Relaxed structures: P41212 SiO2(100) on Fm-3m CaO(100)

2 cells of SiO2(100) on 6 of CaO(100), with [001] along [011]; the film is strained by +2.6% and −1.1% in the plane and +0.0% along its normal. The learned potential PET-MAD placed the film on the substrate, for up to three pairs of terminations. DFT then relaxed up to 6 Å on each side of the interface, with the rest of the substrate held and the rest of the film rigid, and the same atoms of each slab alone.

The interface (48 Ca, 112 O and 32 Si atoms), relaxed in r2SCAN+rVV10:
192
Lattice="6.7783 0 0 0 10.1675 0 0 0 50.4" pbc="T T F"
Ca 1.696 1.692 6.555
Ca 5.085 1.692 6.555
O -0.001 3.386 6.586
O 3.389 3.386 6.586
Ca 1.696 5.081 6.555
Ca 5.085 5.081 6.555
O -0.001 6.775 6.586
O 3.389 6.775 6.586
Ca 1.696 8.47 6.555
Ca 5.085 8.47 6.555
O -0.001 10.165 6.586
O 3.389 10.165 6.586
O 1.694 1.694 8.93
O 5.083 1.694 8.93
Ca 0.001 3.388 8.92
Ca 3.39 3.388 8.92
O 1.694 5.084 8.93
O 5.083 5.084 8.93
Ca 0.001 6.777 8.92
Ca 3.39 6.777 8.92
O 1.694 8.473 8.93
O 5.083 8.473 8.93
Ca 0.001 10.166 8.92
Ca 3.39 10.166 8.92
O 0 0 11.312
O 3.389 0 11.312
Ca 1.695 1.695 11.312
Ca 5.084 1.695 11.312
O 0 3.389 11.312
O 3.389 3.389 11.312
Ca 1.695 5.084 11.312
Ca 5.084 5.084 11.312
O 0 6.778 11.312
O 3.389 6.778 11.312
Ca 1.695 8.473 11.312
Ca 5.084 8.473 11.312
Ca 0 0 13.709
Ca 3.389 0 13.709
O 1.695 1.695 13.709
O 5.084 1.695 13.709
Ca 0 3.389 13.709
Ca 3.389 3.389 13.709
O 1.695 5.084 13.709
O 5.084 5.084 13.709
Ca 0 6.778 13.709
Ca 3.389 6.778 13.709
O 1.695 8.473 13.709
O 5.084 8.473 13.709
O 0 0 16.105
O 3.389 0 16.105
Ca 1.695 1.695 16.105
Ca 5.084 1.695 16.105
O 0 3.389 16.105
O 3.389 3.389 16.105
Ca 1.695 5.084 16.105
Ca 5.084 5.084 16.105
O 0 6.778 16.105
O 3.389 6.778 16.105
Ca 1.695 8.473 16.105
Ca 5.084 8.473 16.105
Ca 0 0 18.502
Ca 3.389 0 18.502
O 1.695 1.695 18.502
O 5.084 1.695 18.502
Ca 0 3.389 18.502
Ca 3.389 3.389 18.502
O 1.695 5.084 18.502
O 5.084 5.084 18.502
Ca 0 6.778 18.502
Ca 3.389 6.778 18.502
O 1.695 8.473 18.502
O 5.084 8.473 18.502
Ca 5.105 1.688 20.848
Ca 5.106 5.096 20.819
O 6.754 6.736 20.79
Ca 1.639 8.459 20.819
O 3.434 0.043 20.879
O 6.764 0.042 20.866
O 3.431 6.731 20.874
Ca 5.174 8.458 20.917
Ca 1.657 1.695 20.961
O 6.706 3.387 20.993
Ca 1.63 5.103 20.966
O 3.451 3.4 21.121
O 1.796 8.456 22.992
O 1.657 1.65 23.225
O 1.587 5.175 23.226
Ca 3.36 6.89 23.163
O 5.205 8.434 23.196
Ca 3.375 10.034 23.157
Ca 3.079 3.432 23.562
Ca 0.121 3.363 23.741
Ca 0.188 10.001 23.67
Ca 0.204 6.996 23.903
O 5.037 1.362 24.087
O 4.724 5.329 24.322
O 1.334 3.509 25.53
O 1.078 8.641 25.494
Si 4.461 1.114 25.601
O 3.465 7.336 25.595
O 3.443 9.98 25.619
Si 4.298 5.915 25.791
O 3.683 2.487 25.929
Si 2.54 8.637 26.105
Si 2.549 3.51 26.524
O 5.678 0.893 26.635
O 3.321 4.939 26.601
O 5.672 6.16 26.622
O 2.463 8.601 27.744
O 2.229 3.095 28.047
Si 6.091 1.083 28.194
Si 6.162 6.223 28.176
O 6.766 7.695 28.371
O 0.56 0.113 28.487
O 6.465 2.622 28.513
O 0.522 5.106 28.459
Si 1.138 8.782 28.677
Si 0.925 3.592 28.86
O 4.815 0.747 29.113
O 4.893 5.954 29.14
O 1.514 8.596 30.236
O 1.377 3.507 30.403
Si 4.418 0.637 30.672
Si 4.418 5.721 30.672
O 3.957 4.187 30.88
O 3.957 9.271 30.88
O 3.205 1.646 31.017
O 3.205 6.73 31.017
Si 2.741 3.18 31.221
Si 2.741 8.264 31.221
O 5.693 0.952 31.609
O 5.693 6.035 31.609
O 2.298 3.384 32.757
O 2.298 8.468 32.757
Si 6.128 1.157 33.149
Si 6.128 6.241 33.149
O 6.585 2.692 33.357
O 6.585 7.776 33.357
O 0.561 0.148 33.494
O 0.561 5.232 33.494
Si 1.024 3.698 33.697
Si 1.024 8.782 33.697
O 4.851 0.843 34.085
O 4.851 5.927 34.085
O 1.467 3.492 35.234
O 1.467 8.576 35.234
Si 4.418 0.637 35.624
Si 4.418 5.721 35.624
O 3.957 4.187 35.833
O 3.957 9.271 35.833
O 3.205 1.646 35.969
O 3.205 6.73 35.969
Si 2.741 3.18 36.173
Si 2.741 8.264 36.173
O 5.693 0.952 36.562
O 5.693 6.035 36.562
O 2.298 3.384 37.709
O 2.298 8.468 37.709
Si 6.128 1.157 38.101
Si 6.128 6.241 38.101
O 6.585 2.692 38.309
O 6.585 7.776 38.309
O 0.561 0.148 38.447
O 0.561 5.232 38.447
Si 1.024 3.698 38.649
Si 1.024 8.782 38.649
O 4.851 0.843 39.037
O 4.851 5.927 39.037
O 1.465 3.521 40.199
O 1.465 8.604 40.199
Si 4.456 0.677 40.594
Si 4.456 5.761 40.594
O 3.966 4.231 40.834
O 3.966 9.315 40.834
O 3.225 1.682 40.898
O 3.225 6.766 40.898
Si 2.771 3.201 41.107
Si 2.771 8.284 41.107
O 5.766 1.011 41.475
O 5.766 6.094 41.475
O 2.186 3.383 42.636
O 2.186 8.467 42.636
Si 5.796 1.098 43.139
Si 0.739 3.738 43.133
Si 5.796 6.182 43.139
Si 0.739 8.822 43.133
O 0.402 0.144 43.448
O 6.474 2.622 43.418
O 0.402 5.228 43.448
O 6.474 7.706 43.418
O 4.493 0.768 43.855
O 4.493 5.852 43.855

The strained slab of P41212 SiO2(100) alone (64 O and 32 Si atoms), relaxed in r2SCAN+rVV10:
96
Lattice="6.7783 0 0 0 10.1675 0 0 0 32" pbc="T T F"
O 1.099 3.605 6.886
O 1.097 8.688 6.886
O 3.127 1.764 7.218
O 3.788 4.237 7.234
O 3.127 6.848 7.218
O 3.788 9.319 7.234
Si 4.155 0.639 7.491
Si 2.429 3.263 7.545
Si 4.155 5.724 7.491
Si 2.428 8.347 7.545
O 5.592 0.975 8.022
O 5.593 6.059 8.022
O 2.42 3.3 9.211
O 2.421 8.383 9.211
Si 6.184 1.127 9.546
Si 6.184 6.211 9.546
O 0.603 0.094 9.812
O 6.646 2.639 9.778
O 0.603 5.178 9.812
O 6.646 7.723 9.778
Si 1.096 3.651 10.065
Si 1.096 8.735 10.065
O 4.883 0.806 10.459
O 4.883 5.889 10.459
O 1.483 3.51 11.632
O 1.483 8.594 11.632
Si 4.44 0.637 12.007
Si 4.44 5.721 12.007
O 3.98 4.187 12.215
O 3.98 9.27 12.215
O 3.228 1.646 12.352
O 3.228 6.73 12.352
Si 2.764 3.18 12.556
Si 2.764 8.263 12.556
O 5.716 0.951 12.944
O 5.716 6.035 12.944
O 2.32 3.384 14.092
O 2.32 8.467 14.092
Si 6.15 1.157 14.483
Si 6.15 6.241 14.483
O 6.608 2.692 14.691
O 6.608 7.776 14.691
O 0.584 0.148 14.829
O 0.584 5.232 14.829
Si 1.046 3.698 15.032
Si 1.046 8.782 15.032
O 4.874 0.843 15.42
O 4.874 5.926 15.42
O 1.489 3.492 16.568
O 1.489 8.576 16.568
Si 4.44 0.637 16.959
Si 4.44 5.721 16.959
O 3.98 4.187 17.168
O 3.98 9.27 17.168
O 3.228 1.646 17.304
O 3.228 6.73 17.304
Si 2.764 3.18 17.508
Si 2.764 8.263 17.508
O 5.716 0.951 17.897
O 5.716 6.035 17.897
O 2.32 3.384 19.044
O 2.32 8.467 19.044
Si 6.15 1.157 19.436
Si 6.15 6.241 19.436
O 6.608 2.692 19.644
O 6.608 7.776 19.644
O 0.584 0.148 19.782
O 0.584 5.232 19.782
Si 1.046 3.698 19.984
Si 1.046 8.782 19.984
O 4.874 0.843 20.372
O 4.874 5.926 20.372
O 1.488 3.52 21.534
O 1.488 8.604 21.534
Si 4.479 0.677 21.929
Si 4.479 5.76 21.929
O 3.247 1.682 22.233
O 3.989 4.231 22.169
O 3.247 6.766 22.233
O 3.989 9.315 22.169
Si 2.793 3.2 22.442
Si 2.793 8.284 22.442
O 5.788 1.01 22.81
O 5.788 6.094 22.81
O 2.208 3.383 23.971
O 2.208 8.466 23.971
Si 5.818 1.098 24.474
Si 0.761 3.738 24.468
Si 5.818 6.182 24.474
Si 0.761 8.822 24.468
O 0.424 0.143 24.782
O 6.497 2.622 24.753
O 0.424 5.227 24.782
O 6.497 7.706 24.753
O 4.516 0.768 25.19
O 4.516 5.852 25.19
